Relaxed structures from a DFT study of these cases:
- a 2-atom Ag cluster on θ-TaN(0001), with a full layer of NH in the places of the next N
- a single Ag adatom on θ-TaN(0001), with a full layer of NH in the places of the next N
- a 3-atom Ag cluster on θ-TaN(0001), with a full layer of NH in the places of the next N
- a 4-atom Ag cluster on θ-TaN(0001), with a full layer of NH in the places of the next N
- a 5-atom Ag cluster on θ-TaN(0001), with a full layer of NH in the places of the next N
- a 6-atom Ag cluster on θ-TaN(0001), with a full layer of NH in the places of the next N

They can include metastable forms and reference structures, such as a clean host or a free molecule. Learned potentials proposed many of the starting structures, and made any amorphous part.

A slab (AgH12N48Ta48), relaxed in PBEsol with the first 36 atoms held:
109
Lattice="10.1499 0 0 -5.0749 8.79 0 0 0 29.4" pbc="T T F"
Ta 0 0 2
Ta 5.075 0 2
Ta 2.537 1.465 2
Ta 7.612 1.465 2
Ta 0 2.93 2
Ta 5.075 2.93 2
Ta -2.538 4.395 2
Ta 2.537 4.395 2
Ta 0 5.86 2
Ta 5.075 5.86 2
Ta -2.538 7.325 2
Ta 2.537 7.325 2
N 3.383 0 3.44
N 8.458 0 3.44
N 0.846 1.465 3.44
N 5.921 1.465 3.44
N -1.692 2.93 3.44
N 3.383 2.93 3.44
N 0.846 4.395 3.44
N 5.921 4.395 3.44
N -1.692 5.86 3.44
N 3.383 5.86 3.44
N -4.229 7.325 3.44
N 0.846 7.325 3.44
Ta 0 0 4.88
Ta 5.075 0 4.88
Ta 2.537 1.465 4.88
Ta 7.612 1.465 4.88
Ta 0 2.93 4.88
Ta 5.075 2.93 4.88
Ta -2.538 4.395 4.88
Ta 2.537 4.395 4.88
Ta 0 5.86 4.88
Ta 5.075 5.86 4.88
Ta -2.538 7.325 4.88
Ta 2.537 7.325 4.88
N 3.383 0 6.309
N 8.459 0.001 6.308
N 0.846 1.465 6.308
N 5.921 1.465 6.308
N -1.692 2.93 6.309
N 3.384 2.929 6.308
N 0.845 4.395 6.306
N 5.92 4.395 6.309
N -1.693 5.86 6.308
N 3.384 5.86 6.307
N -4.229 7.325 6.309
N 0.845 7.326 6.306
Ta 0 0 7.759
Ta 5.075 0 7.758
Ta 2.538 1.465 7.759
Ta 7.612 1.465 7.759
Ta 0 2.93 7.758
Ta 5.075 2.93 7.759
Ta -2.538 4.395 7.759
Ta 2.538 4.394 7.754
Ta -0.001 5.86 7.753
Ta 5.075 5.86 7.758
Ta -2.538 7.325 7.759
Ta 2.538 7.326 7.754
N 0.846 4.395 9.149
N 3.382 5.86 9.15
N 0.846 7.325 9.149
N 8.459 0.002 9.156
N 0.846 1.468 9.159
N 5.921 1.463 9.159
N -1.69 2.932 9.16
N 3.384 2.928 9.156
N 5.919 4.396 9.16
N -1.694 5.86 9.156
N 5.919 7.324 9.16
N -1.69 8.789 9.16
Ta -0.001 0.002 10.615
Ta 2.54 1.464 10.615
Ta 7.615 1.466 10.615
Ta 0.003 2.934 10.622
Ta 5.074 2.928 10.615
Ta -2.539 4.397 10.616
Ta 2.537 4.394 10.605
Ta 0 5.86 10.604
Ta 5.07 5.86 10.622
Ta -2.539 7.323 10.616
Ta 2.537 7.326 10.605
Ta 0.003 8.786 10.622
N 8.458 -0.001 11.84
N 0.85 1.463 11.843
N 5.924 1.467 11.843
N 3.383 2.93 11.84
N 8.455 2.932 11.844
N 0.851 4.407 11.832
N 5.919 4.39 11.844
N -1.69 5.86 11.84
N 3.37 5.86 11.834
N -4.231 7.329 11.844
N 0.851 7.313 11.832
N -1.695 8.788 11.844
H 5.922 1.448 12.864
H 0.847 1.483 12.864
H -1.677 2.94 12.864
H 3.357 2.973 12.86
H 5.903 4.4 12.864
H 0.909 4.516 12.872
H -1.628 5.861 12.86
H 3.248 5.859 12.87
H 0.909 7.202 12.871
H 5.904 7.318 12.864
H 3.357 8.745 12.86
H -1.678 8.78 12.864
Ag 1.644 5.856 14.628

A slab (AgH12N48Ta48), relaxed in PBEsol with the first 36 atoms held:
109
Lattice="10.1499 0 0 -5.0749 8.79 0 0 0 29.4" pbc="T T F"
Ta 0 0 2
Ta 5.075 0 2
Ta 2.537 1.465 2
Ta 7.612 1.465 2
Ta 0 2.93 2
Ta 5.075 2.93 2
Ta -2.538 4.395 2
Ta 2.537 4.395 2
Ta 0 5.86 2
Ta 5.075 5.86 2
Ta -2.538 7.325 2
Ta 2.537 7.325 2
N 3.383 0 3.44
N 8.458 0 3.44
N 0.846 1.465 3.44
N 5.921 1.465 3.44
N -1.692 2.93 3.44
N 3.383 2.93 3.44
N 0.846 4.395 3.44
N 5.921 4.395 3.44
N -1.692 5.86 3.44
N 3.383 5.86 3.44
N -4.229 7.325 3.44
N 0.846 7.325 3.44
Ta 0 0 4.88
Ta 5.075 0 4.88
Ta 2.537 1.465 4.88
Ta 7.612 1.465 4.88
Ta 0 2.93 4.88
Ta 5.075 2.93 4.88
Ta -2.538 4.395 4.88
Ta 2.537 4.395 4.88
Ta 0 5.86 4.88
Ta 5.075 5.86 4.88
Ta -2.538 7.325 4.88
Ta 2.537 7.325 4.88
N 3.384 -0.001 6.309
N 8.458 0 6.308
N 0.846 1.464 6.306
N 5.92 1.465 6.309
N 3.383 2.93 6.308
N 8.457 2.93 6.307
N 0.846 4.396 6.306
N 5.92 4.395 6.309
N -1.692 5.86 6.308
N 3.383 5.861 6.309
N -4.229 7.324 6.309
N 0.846 7.326 6.309
Ta 0 2.93 7.749
Ta 0 -0.001 7.757
Ta 5.075 0 7.76
Ta 2.538 1.464 7.756
Ta 7.611 1.465 7.757
Ta 5.075 2.93 7.759
Ta -2.538 4.395 7.757
Ta 2.538 4.396 7.756
Ta 0 5.861 7.757
Ta 5.075 5.86 7.76
Ta -2.538 7.325 7.759
Ta 2.537 7.325 7.759
N 0.847 1.463 9.146
N 8.456 2.93 9.148
N 0.847 4.397 9.146
N 8.459 0.002 9.159
N 5.919 1.467 9.159
N 3.381 2.93 9.158
N 5.919 4.393 9.159
N -1.691 5.858 9.159
N 3.382 5.862 9.158
N -4.228 7.325 9.159
N 0.848 7.325 9.159
N -1.693 8.788 9.158
Ta 0.005 0.002 10.617
Ta 5.074 -0.001 10.615
Ta 2.534 1.461 10.614
Ta 7.61 1.47 10.617
Ta 0.001 2.93 10.591
Ta 5.07 2.93 10.617
Ta 2.534 4.399 10.615
Ta 7.61 4.389 10.617
Ta 0.005 5.858 10.617
Ta 5.074 5.86 10.615
Ta -2.536 7.321 10.616
Ta 2.539 7.329 10.616
N 8.462 0.007 11.843
N 0.84 1.477 11.829
N 5.917 1.462 11.843
N -1.678 2.93 11.834
N 3.373 2.93 11.842
N 0.84 4.383 11.83
N 5.917 4.397 11.843
N -1.688 5.852 11.843
N 3.386 5.862 11.842
N 0.846 7.329 11.843
N 5.921 7.32 11.842
N -1.689 8.787 11.843
H 3.367 0.016 12.863
H 8.492 0.048 12.864
H 5.929 1.468 12.863
H 0.785 1.597 12.869
H -1.541 2.93 12.864
H 3.306 2.929 12.863
H 0.785 4.261 12.869
H 5.929 4.392 12.863
H -1.659 5.812 12.864
H 3.368 5.845 12.863
H -4.235 7.343 12.863
H 0.841 7.307 12.863
Ag 0.216 2.922 14.658

A slab (AgH12N48Ta48, net moment 0.3 μB), relaxed in r2SCAN+rVV10 with the first 36 atoms held:
109
Lattice="10.1499 0 0 -5.0749 8.79 0 0 0 29.4" pbc="T T F"
Ta 0 0 2
Ta 5.075 0 2
Ta 2.537 1.465 2
Ta 7.612 1.465 2
Ta 0 2.93 2
Ta 5.075 2.93 2
Ta -2.538 4.395 2
Ta 2.537 4.395 2
Ta 0 5.86 2
Ta 5.075 5.86 2
Ta -2.538 7.325 2
Ta 2.537 7.325 2
N 3.383 0 3.44
N 8.458 0 3.44
N 0.846 1.465 3.44
N 5.921 1.465 3.44
N -1.692 2.93 3.44
N 3.383 2.93 3.44
N 0.846 4.395 3.44
N 5.921 4.395 3.44
N -1.692 5.86 3.44
N 3.383 5.86 3.44
N -4.229 7.325 3.44
N 0.846 7.325 3.44
Ta 0 0 4.88
Ta 5.075 0 4.88
Ta 2.537 1.465 4.88
Ta 7.612 1.465 4.88
Ta 0 2.93 4.88
Ta 5.075 2.93 4.88
Ta -2.538 4.395 4.88
Ta 2.537 4.395 4.88
Ta 0 5.86 4.88
Ta 5.075 5.86 4.88
Ta -2.538 7.325 4.88
Ta 2.537 7.325 4.88
N 3.383 0 6.314
N 8.458 0 6.315
N 0.846 1.465 6.314
N 5.921 1.465 6.314
N -1.692 2.93 6.314
N 3.383 2.93 6.315
N 0.846 4.395 6.313
N 5.921 4.395 6.314
N -1.692 5.86 6.315
N 3.383 5.86 6.313
N -4.229 7.325 6.314
N 0.846 7.325 6.313
Ta 0 0 7.77
Ta 5.075 0 7.769
Ta 2.537 1.465 7.77
Ta 7.612 1.465 7.77
Ta 0 2.93 7.769
Ta 5.075 2.93 7.77
Ta -2.538 4.395 7.77
Ta 2.537 4.395 7.767
Ta 0 5.86 7.767
Ta 5.075 5.86 7.769
Ta -2.538 7.325 7.77
Ta 2.537 7.325 7.767
N 3.389 0 9.175
N 8.458 -0.001 9.172
N 0.843 1.47 9.175
N 5.918 1.46 9.175
N -1.686 2.93 9.175
N 3.383 2.93 9.172
N 0.842 4.389 9.168
N 5.917 4.4 9.175
N -1.691 5.86 9.172
N 3.389 5.86 9.168
N 0.842 7.33 9.168
N 5.917 7.32 9.175
Ta 10.133 0 10.638
Ta 2.545 1.479 10.638
Ta 7.62 1.451 10.638
Ta 0.001 2.932 10.643
Ta 5.058 2.93 10.638
Ta -2.53 4.409 10.638
Ta 2.545 4.382 10.635
Ta -0.015 5.86 10.635
Ta 5.072 5.86 10.644
Ta -2.529 7.311 10.638
Ta 2.545 7.338 10.635
Ta 0.001 8.788 10.643
N 8.458 -0.001 11.867
N 0.853 1.452 11.866
N 5.928 1.478 11.866
N 3.383 2.931 11.867
N 8.443 2.931 11.866
N 0.854 4.41 11.862
N 5.928 4.382 11.867
N -1.691 5.86 11.867
N 3.365 5.86 11.863
N -4.222 7.338 11.866
N 0.854 7.31 11.862
N -1.707 8.789 11.866
H 0.861 1.443 12.879
H 5.936 1.487 12.879
H 8.432 2.933 12.879
H 3.365 2.961 12.879
H 0.872 4.442 12.889
H 5.933 4.371 12.879
H -1.659 5.86 12.878
H 3.327 5.86 12.888
H -4.217 7.35 12.879
H 0.873 7.276 12.888
H -1.718 8.786 12.879
H 3.366 8.761 12.878
Ag 1.669 5.855 14.588

A slab (AgH12N48Ta48, net moment 0.6 μB), relaxed in RPBE with the first 36 atoms held:
109
Lattice="10.1499 0 0 -5.0749 8.79 0 0 0 29.4" pbc="T T F"
Ta 0 0 2
Ta 5.075 0 2
Ta 2.537 1.465 2
Ta 7.612 1.465 2
Ta 0 2.93 2
Ta 5.075 2.93 2
Ta -2.538 4.395 2
Ta 2.537 4.395 2
Ta 0 5.86 2
Ta 5.075 5.86 2
Ta -2.538 7.325 2
Ta 2.537 7.325 2
N 3.383 0 3.44
N 8.458 0 3.44
N 0.846 1.465 3.44
N 5.921 1.465 3.44
N -1.692 2.93 3.44
N 3.383 2.93 3.44
N 0.846 4.395 3.44
N 5.921 4.395 3.44
N -1.692 5.86 3.44
N 3.383 5.86 3.44
N -4.229 7.325 3.44
N 0.846 7.325 3.44
Ta 0 0 4.88
Ta 5.075 0 4.88
Ta 2.537 1.465 4.88
Ta 7.612 1.465 4.88
Ta 0 2.93 4.88
Ta 5.075 2.93 4.88
Ta -2.538 4.395 4.88
Ta 2.537 4.395 4.88
Ta 0 5.86 4.88
Ta 5.075 5.86 4.88
Ta -2.538 7.325 4.88
Ta 2.537 7.325 4.88
N 3.383 0 6.335
N 8.458 0.001 6.335
N 0.846 1.465 6.336
N 5.921 1.465 6.336
N -1.692 2.93 6.335
N 3.383 2.929 6.335
N 0.846 4.395 6.334
N 5.92 4.395 6.335
N -1.692 5.86 6.335
N 3.383 5.86 6.335
N -4.23 7.325 6.335
N 0.846 7.325 6.334
Ta 0 0 7.815
Ta 5.075 0 7.814
Ta 2.538 1.465 7.815
Ta 7.612 1.465 7.815
Ta 0 2.93 7.814
Ta 5.075 2.93 7.815
Ta -2.538 4.395 7.814
Ta 2.537 4.395 7.813
Ta -0.001 5.86 7.812
Ta 5.075 5.86 7.814
Ta -2.538 7.325 7.814
Ta 2.537 7.325 7.813
N 8.458 0.001 9.24
N 0.846 1.466 9.241
N 5.921 1.464 9.241
N -1.691 2.931 9.241
N 3.383 2.929 9.24
N 0.846 4.396 9.237
N 5.919 4.396 9.241
N -1.693 5.86 9.239
N 3.382 5.86 9.238
N 0.846 7.324 9.237
N 5.919 7.324 9.241
N -1.691 8.789 9.241
Ta 0 0.002 10.727
Ta 2.539 1.463 10.726
Ta 7.614 1.467 10.726
Ta 0.002 2.932 10.73
Ta 5.075 2.928 10.726
Ta 2.537 4.393 10.723
Ta 7.61 4.396 10.726
Ta -0.002 5.86 10.721
Ta 5.072 5.86 10.729
Ta -2.54 7.324 10.726
Ta 2.537 7.327 10.723
Ta 0.002 8.788 10.73
N 8.459 0.002 11.979
N 0.848 1.465 11.982
N 5.922 1.466 11.982
N -1.693 2.933 11.982
N 3.384 2.928 11.979
N 0.847 4.4 11.977
N 5.919 4.393 11.982
N -1.694 5.86 11.978
N 3.377 5.86 11.978
N -4.23 7.327 11.982
N 0.847 7.32 11.977
N -1.693 8.787 11.982
H 0.846 1.478 13
H 5.921 1.453 13
H -1.681 2.941 13
H 3.375 2.941 12.997
H 5.915 4.398 13
H 0.865 4.455 13.001
H -1.672 5.862 12.996
H 3.325 5.86 12.999
H 0.867 7.264 13.001
H 5.916 7.321 13
H -1.682 8.78 13
H 3.374 8.778 12.997
Ag 1.47 5.861 15.414

A slab (Ag2H12N48Ta48), relaxed in PBEsol with the first 36 atoms held:
110
Lattice="10.1499 0 0 -5.0749 8.79 0 0 0 29.4" pbc="T T F"
Ta 0 0 2
Ta 5.075 0 2
Ta 2.537 1.465 2
Ta 7.612 1.465 2
Ta 0 2.93 2
Ta 5.075 2.93 2
Ta -2.538 4.395 2
Ta 2.537 4.395 2
Ta 0 5.86 2
Ta 5.075 5.86 2
Ta -2.538 7.325 2
Ta 2.537 7.325 2
N 3.383 0 3.44
N 8.458 0 3.44
N 0.846 1.465 3.44
N 5.921 1.465 3.44
N -1.692 2.93 3.44
N 3.383 2.93 3.44
N 0.846 4.395 3.44
N 5.921 4.395 3.44
N -1.692 5.86 3.44
N 3.383 5.86 3.44
N -4.229 7.325 3.44
N 0.846 7.325 3.44
Ta 0 0 4.88
Ta 5.075 0 4.88
Ta 2.537 1.465 4.88
Ta 7.612 1.465 4.88
Ta 0 2.93 4.88
Ta 5.075 2.93 4.88
Ta -2.538 4.395 4.88
Ta 2.537 4.395 4.88
Ta 0 5.86 4.88
Ta 5.075 5.86 4.88
Ta -2.538 7.325 4.88
Ta 2.537 7.325 4.88
N 3.382 0 6.308
N 8.458 0.001 6.308
N 0.846 1.465 6.308
N 5.92 1.466 6.309
N -1.692 2.931 6.309
N 3.384 2.93 6.31
N 0.847 4.396 6.308
N 5.921 4.394 6.309
N -1.692 5.859 6.309
N 3.383 5.86 6.307
N -4.229 7.326 6.307
N 0.845 7.324 6.308
Ta -0.001 0.002 7.756
Ta 5.073 0 7.757
Ta 2.539 1.465 7.759
Ta 7.611 1.468 7.758
Ta 0.002 2.931 7.757
Ta 5.076 2.93 7.762
Ta 2.539 4.395 7.758
Ta 7.612 4.394 7.761
Ta -0.001 5.858 7.758
Ta 5.075 5.86 7.755
Ta -2.538 7.323 7.758
Ta 2.536 7.327 7.756
N 8.455 0.005 9.155
N 0.847 1.465 9.155
N 5.918 1.466 9.16
N -1.691 2.932 9.158
N 3.392 2.93 9.165
N 0.851 4.396 9.157
N 5.919 4.397 9.163
N -1.695 5.854 9.162
N 3.383 5.864 9.155
N 0.845 7.324 9.155
N 5.917 7.327 9.154
N -1.696 8.786 9.156
Ta 10.146 0.003 10.611
Ta 2.54 1.464 10.615
Ta 7.609 1.471 10.61
Ta 0.01 2.933 10.607
Ta 5.077 2.933 10.635
Ta -2.538 4.395 10.629
Ta 2.547 4.395 10.615
Ta 0 5.857 10.614
Ta 5.07 5.867 10.593
Ta -2.543 7.317 10.615
Ta 2.537 7.329 10.611
Ta -0.008 8.783 10.604
N 8.458 0 11.841
N 5.922 1.428 11.838
N 0.846 1.462 11.84
N -1.664 2.917 11.838
N 0.849 4.396 11.841
N 3.385 5.864 11.841
N 0.847 7.323 11.84
N 5.916 7.326 11.842
N -1.694 8.787 11.84
N 3.374 2.928 11.853
N 5.931 4.393 11.902
N -1.687 5.866 11.851
H 5.636 4.982 12.706
H 8.443 0.029 12.862
H 5.934 1.326 12.863
H 0.836 1.47 12.86
H -1.624 2.873 12.866
H 3.38 2.925 12.875
H 0.84 4.386 12.861
H -1.686 5.856 12.872
H 3.355 5.882 12.862
H 0.85 7.341 12.861
H -4.237 7.37 12.862
H -1.678 8.788 12.861
Ag 6.427 3.331 13.883
Ag 6.978 2.266 16.106

A slab (Ag2H12N48Ta48), relaxed in PBEsol with the first 36 atoms held:
110
Lattice="10.1499 0 0 -5.0749 8.79 0 0 0 29.4" pbc="T T F"
Ta 0 0 2
Ta 5.075 0 2
Ta 2.537 1.465 2
Ta 7.612 1.465 2
Ta 0 2.93 2
Ta 5.075 2.93 2
Ta -2.538 4.395 2
Ta 2.537 4.395 2
Ta 0 5.86 2
Ta 5.075 5.86 2
Ta -2.538 7.325 2
Ta 2.537 7.325 2
N 3.383 0 3.44
N 8.458 0 3.44
N 0.846 1.465 3.44
N 5.921 1.465 3.44
N -1.692 2.93 3.44
N 3.383 2.93 3.44
N 0.846 4.395 3.44
N 5.921 4.395 3.44
N -1.692 5.86 3.44
N 3.383 5.86 3.44
N -4.229 7.325 3.44
N 0.846 7.325 3.44
Ta 0 0 4.88
Ta 5.075 0 4.88
Ta 2.537 1.465 4.88
Ta 7.612 1.465 4.88
Ta 0 2.93 4.88
Ta 5.075 2.93 4.88
Ta -2.538 4.395 4.88
Ta 2.537 4.395 4.88
Ta 0 5.86 4.88
Ta 5.075 5.86 4.88
Ta -2.538 7.325 4.88
Ta 2.537 7.325 4.88
N 3.384 0 6.308
N 8.457 0.001 6.31
N 0.846 1.465 6.308
N 5.922 1.465 6.31
N 3.383 2.93 6.307
N 8.457 2.928 6.31
N 0.845 4.394 6.308
N 5.921 4.395 6.308
N -1.692 5.86 6.307
N 3.383 5.86 6.307
N -4.229 7.325 6.307
N 0.846 7.325 6.308
Ta -0.001 0.001 7.757
Ta 5.077 0 7.758
Ta 2.54 1.465 7.756
Ta 7.612 1.465 7.767
Ta -0.001 2.928 7.758
Ta 5.077 2.93 7.757
Ta 2.537 4.394 7.756
Ta 7.611 4.393 7.758
Ta -0.001 5.858 7.756
Ta 5.074 5.862 7.756
Ta -2.537 7.325 7.756
Ta 2.536 7.326 7.757
N 3.387 0 9.155
N 8.456 0.004 9.166
N 0.85 1.465 9.154
N 5.929 1.466 9.168
N 3.386 2.93 9.154
N 8.453 2.923 9.169
N 0.844 4.392 9.155
N 5.918 4.399 9.155
N -1.693 5.858 9.154
N 3.382 5.86 9.154
N -4.229 7.326 9.154
N 0.843 7.322 9.154
Ta 0.006 0.008 10.604
Ta 2.545 1.465 10.614
Ta 0.002 2.922 10.609
Ta 5.079 2.937 10.607
Ta 2.536 4.394 10.609
Ta 7.604 4.395 10.607
Ta -0.005 5.853 10.613
Ta 5.07 5.868 10.614
Ta -2.537 7.326 10.609
Ta 2.527 7.323 10.604
Ta 0.006 8.784 10.609
Ta 7.614 1.462 10.659
N 0.855 1.464 11.839
N 3.382 2.933 11.839
N 0.847 4.395 11.84
N 5.916 4.401 11.839
N -1.693 5.863 11.84
N 3.382 5.858 11.84
N -4.227 7.325 11.84
N 0.841 7.316 11.839
N -1.692 8.789 11.84
N 5.874 1.467 11.861
N -1.67 2.971 11.861
N 3.413 8.739 11.871
H 3.599 8.416 12.833
H 0.822 1.466 12.861
H 5.665 1.493 12.869
H 3.374 2.937 12.86
H -1.588 3.163 12.869
H 0.848 4.394 12.86
H 5.931 4.377 12.86
H 3.375 5.838 12.861
H -1.694 5.871 12.86
H -4.207 7.321 12.861
H 0.856 7.345 12.861
H -1.691 8.787 12.861
Ag 7.703 1.304 13.801
Ag 7.51 1.628 16.3

A slab (Ag2H12N48Ta48), relaxed in PBEsol with the first 36 atoms held:
110
Lattice="10.1499 0 0 -5.0749 8.79 0 0 0 29.4" pbc="T T F"
Ta 0 0 2
Ta 5.075 0 2
Ta 2.537 1.465 2
Ta 7.612 1.465 2
Ta 0 2.93 2
Ta 5.075 2.93 2
Ta -2.538 4.395 2
Ta 2.537 4.395 2
Ta 0 5.86 2
Ta 5.075 5.86 2
Ta -2.538 7.325 2
Ta 2.537 7.325 2
N 3.383 0 3.44
N 8.458 0 3.44
N 0.846 1.465 3.44
N 5.921 1.465 3.44
N -1.692 2.93 3.44
N 3.383 2.93 3.44
N 0.846 4.395 3.44
N 5.921 4.395 3.44
N -1.692 5.86 3.44
N 3.383 5.86 3.44
N -4.229 7.325 3.44
N 0.846 7.325 3.44
Ta 0 0 4.88
Ta 5.075 0 4.88
Ta 2.537 1.465 4.88
Ta 7.612 1.465 4.88
Ta 0 2.93 4.88
Ta 5.075 2.93 4.88
Ta -2.538 4.395 4.88
Ta 2.537 4.395 4.88
Ta 0 5.86 4.88
Ta 5.075 5.86 4.88
Ta -2.538 7.325 4.88
Ta 2.537 7.325 4.88
N 3.383 0 6.308
N 8.458 0 6.308
N 0.845 1.465 6.308
N 5.92 1.465 6.308
N -1.691 2.93 6.308
N 3.382 2.932 6.31
N 0.847 4.395 6.31
N 5.921 4.395 6.308
N -1.691 5.86 6.308
N 3.382 5.859 6.31
N -4.23 7.325 6.308
N 0.845 7.325 6.308
Ta 5.074 0.002 7.756
Ta 2.536 1.467 7.758
Ta 7.612 1.465 7.756
Ta 0.002 2.93 7.758
Ta 5.074 2.932 7.758
Ta -2.535 4.395 7.756
Ta 2.537 4.395 7.767
Ta 0.002 5.86 7.758
Ta 5.074 5.858 7.758
Ta -2.538 7.325 7.756
Ta 2.536 7.323 7.758
Ta 5.073 8.788 7.757
N 3.382 0.002 9.154
N 0.843 1.461 9.154
N 5.92 1.467 9.154
N -1.69 2.93 9.154
N 3.38 2.936 9.168
N 0.852 4.395 9.168
N 5.925 4.395 9.154
N -1.69 5.86 9.154
N 3.38 5.854 9.168
N 0.843 7.329 9.154
N 5.92 7.323 9.154
N 3.382 8.788 9.154
Ta 5.071 0.007 10.613
Ta 2.529 1.465 10.607
Ta 7.612 1.465 10.609
Ta 0.004 2.922 10.607
Ta 5.079 2.938 10.607
Ta -2.53 4.395 10.613
Ta 0.004 5.867 10.607
Ta 5.079 5.852 10.607
Ta -2.538 7.325 10.609
Ta 2.529 7.325 10.607
Ta 5.071 8.783 10.613
Ta 2.537 4.395 10.66
N 8.457 0.002 11.84
N 0.841 1.457 11.839
N 5.922 1.466 11.84
N 8.458 2.929 11.84
N 5.93 4.395 11.838
N -1.692 5.862 11.84
N -4.227 7.325 11.84
N 0.841 7.334 11.839
N -1.693 8.789 11.84
N 3.408 2.887 11.864
N 0.796 4.395 11.864
N 3.408 5.904 11.865
H 8.455 0.012 12.861
H 0.856 1.483 12.86
H 5.931 1.466 12.861
H 3.539 2.662 12.86
H 8.453 2.924 12.861
H 0.534 4.396 12.861
H 5.904 4.397 12.86
H -1.697 5.87 12.861
H 3.543 6.136 12.859
H -4.217 7.328 12.861
H 0.855 7.311 12.86
H -1.695 8.783 12.861
Ag 2.54 4.401 13.809
Ag 2.536 4.381 16.335

A slab (Ag2H12N48Ta48), relaxed in PBEsol with the first 36 atoms held:
110
Lattice="10.1499 0 0 -5.0749 8.79 0 0 0 29.4" pbc="T T F"
Ta 0 0 2
Ta 5.075 0 2
Ta 2.537 1.465 2
Ta 7.612 1.465 2
Ta 0 2.93 2
Ta 5.075 2.93 2
Ta -2.538 4.395 2
Ta 2.537 4.395 2
Ta 0 5.86 2
Ta 5.075 5.86 2
Ta -2.538 7.325 2
Ta 2.537 7.325 2
N 3.383 0 3.44
N 8.458 0 3.44
N 0.846 1.465 3.44
N 5.921 1.465 3.44
N -1.692 2.93 3.44
N 3.383 2.93 3.44
N 0.846 4.395 3.44
N 5.921 4.395 3.44
N -1.692 5.86 3.44
N 3.383 5.86 3.44
N -4.229 7.325 3.44
N 0.846 7.325 3.44
Ta 0 0 4.88
Ta 5.075 0 4.88
Ta 2.537 1.465 4.88
Ta 7.612 1.465 4.88
Ta 0 2.93 4.88
Ta 5.075 2.93 4.88
Ta -2.538 4.395 4.88
Ta 2.537 4.395 4.88
Ta 0 5.86 4.88
Ta 5.075 5.86 4.88
Ta -2.538 7.325 4.88
Ta 2.537 7.325 4.88
N 3.385 0 6.309
N 8.458 0 6.308
N 0.846 1.465 6.308
N 5.92 1.463 6.31
N -1.692 2.93 6.308
N 3.383 2.931 6.308
N 0.846 4.396 6.308
N 5.92 4.395 6.308
N -1.692 5.86 6.308
N 3.383 5.86 6.308
N -4.229 7.325 6.308
N 0.845 7.327 6.31
Ta 0.002 0 7.756
Ta 5.074 0 7.766
Ta 2.539 1.465 7.758
Ta 7.612 1.463 7.758
Ta 0 2.93 7.756
Ta 5.074 2.928 7.758
Ta 2.536 4.397 7.757
Ta 7.611 4.393 7.757
Ta -0.001 5.862 7.758
Ta 5.075 5.86 7.756
Ta -2.536 7.325 7.757
Ta 2.537 7.327 7.758
N 3.388 0 9.168
N 8.464 0 9.155
N 0.848 1.466 9.154
N 5.917 1.457 9.168
N 3.382 2.934 9.154
N 8.457 2.928 9.154
N 0.844 4.398 9.154
N 5.919 4.392 9.154
N -1.693 5.856 9.154
N 3.383 5.862 9.154
N -4.227 7.324 9.154
N 0.842 7.333 9.168
Ta 0.01 0 10.614
Ta 2.542 1.474 10.606
Ta 7.617 1.457 10.606
Ta 0.001 2.931 10.609
Ta 5.067 2.928 10.609
Ta 2.534 4.402 10.613
Ta 7.609 4.388 10.613
Ta -0.008 5.862 10.609
Ta 5.075 5.859 10.609
Ta -2.533 7.316 10.605
Ta 2.542 7.333 10.606
Ta 5.072 0 10.658
N 8.466 0 11.84
N 0.845 1.467 11.841
N -1.688 2.93 11.839
N 3.378 2.939 11.839
N 0.846 4.393 11.84
N 5.921 4.396 11.84
N -1.697 5.852 11.839
N 3.387 5.86 11.839
N 5.919 7.323 11.841
N 3.326 0 11.879
N 5.947 1.506 11.858
N 0.872 7.283 11.857
H -2.14 8.781 12.835
H 8.44 0 12.862
H 0.829 1.482 12.862
H 6.081 1.666 12.867
H -1.684 2.928 12.86
H 3.394 2.917 12.861
H 0.844 4.392 12.861
H 5.919 4.399 12.861
H -1.68 5.874 12.861
H 3.389 5.862 12.86
H 0.998 7.129 12.867
H 5.903 7.307 12.862
Ag 4.88 0.007 13.786
Ag 0.438 8.766 16.233
